Relaxed crystal structures

BaAuSi (P63/mmc), relaxed in PBE:
{"group": "P6_3/mmc", "cell": {"a": 4.363, "c": 10.006}, "sites": [["Ba", "2a", 0, 0, 0], ["Au", "2c", "1/3", "2/3", 0.25], ["Si", "2d", "1/3", "2/3", 0.75]]}

LaAuSi (P63/mmc), relaxed in PBE:
{"group": "P6_3/mmc", "cell": {"a": 4.386, "c": 8.479}, "sites": [["La", "2a", 0, 0, 0], ["Au", "2c", "1/3", "2/3", 0.25], ["Si", "2d", "1/3", "2/3", 0.75]]}

BaLa2Au3Si3 (P-6m2), relaxed in PBE:
{"group": "P-6m2", "cell": {"a": 4.393, "c": 13.375}, "sites": [["Ba", "1b", 0, 0, 0.5], ["La", "2g", 0, 0, 0.1599], ["Au", "1c", "1/3", "2/3", 0], ["Si", "1e", "2/3", "1/3", 0], ["Si", "2h", "1/3", "2/3", 0.3109], ["Au", "2i", "2/3", "1/3", 0.3175]]}

SrAu2Si2 (I4/mmm), relaxed in PBE:
{"group": "I4/mmm", "cell": {"a": 4.47, "c": 10.136}, "sites": [["Sr", "2a", 0, 0, 0], ["Au", "4d", 0, 0.5, 0.25], ["Si", "4e", 0, 0, 0.3821]]}

BaY2Au3Si3 (P-6m2), relaxed in PBE:
{"group": "P-6m2", "cell": {"a": 4.325, "c": 12.728}, "sites": [["Ba", "1b", 0, 0, 0.5], ["Y", "2g", 0, 0, 0.1537], ["Au", "1c", "1/3", "2/3", 0], ["Si", "1e", "2/3", "1/3", 0], ["Si", "2h", "1/3", "2/3", 0.3024], ["Au", "2i", "2/3", "1/3", 0.3019]]}

BaLa2Au3Ge3 (P-6m2), no spin, relaxed in PBE:
{"group": "P-6m2", "cell": {"a": 4.52, "c": 13.085}, "sites": [["Ba", "1b", 0, 0, 0.5], ["La", "2g", 0, 0, 0.1599], ["Au", "1c", "1/3", "2/3", 0], ["Ge", "1e", "2/3", "1/3", 0], ["Ge", "2h", "1/3", "2/3", 0.3072], ["Au", "2i", "2/3", "1/3", 0.317]]}

SrLa2Au3Si3 (P-6m2), relaxed in PBE:
{"group": "P-6m2", "cell": {"a": 4.362, "c": 13.105}, "sites": [["Sr", "1b", 0, 0, 0.5], ["La", "2g", 0, 0, 0.165], ["Au", "1c", "1/3", "2/3", 0], ["Si", "1e", "2/3", "1/3", 0], ["Si", "2h", "1/3", "2/3", 0.3189], ["Au", "2i", "2/3", "1/3", 0.3305]]}

CsLa2Au3Si3 (P-6m2), relaxed in PBE:
{"group": "P-6m2", "cell": {"a": 4.336, "c": 14.582}, "sites": [["Cs", "1b", 0, 0, 0.5], ["La", "2g", 0, 0, 0.1508], ["Au", "1c", "1/3", "2/3", 0], ["Si", "1e", "2/3", "1/3", 0], ["Si", "2h", "1/3", "2/3", 0.2869], ["Au", "2i", "2/3", "1/3", 0.299]]}

CsLa2Au2Si4 (P-6m2), no spin, relaxed in PBE:
{"group": "P-6m2", "cell": {"a": 4.252, "c": 14.74}, "sites": [["Cs", "1b", 0, 0, 0.5], ["La", "2g", 0, 0, 0.1469], ["Si", "1c", "1/3", "2/3", 0], ["Si", "1e", "2/3", "1/3", 0], ["Si", "2h", "1/3", "2/3", 0.2915], ["Au", "2i", "2/3", "1/3", 0.2949]]}
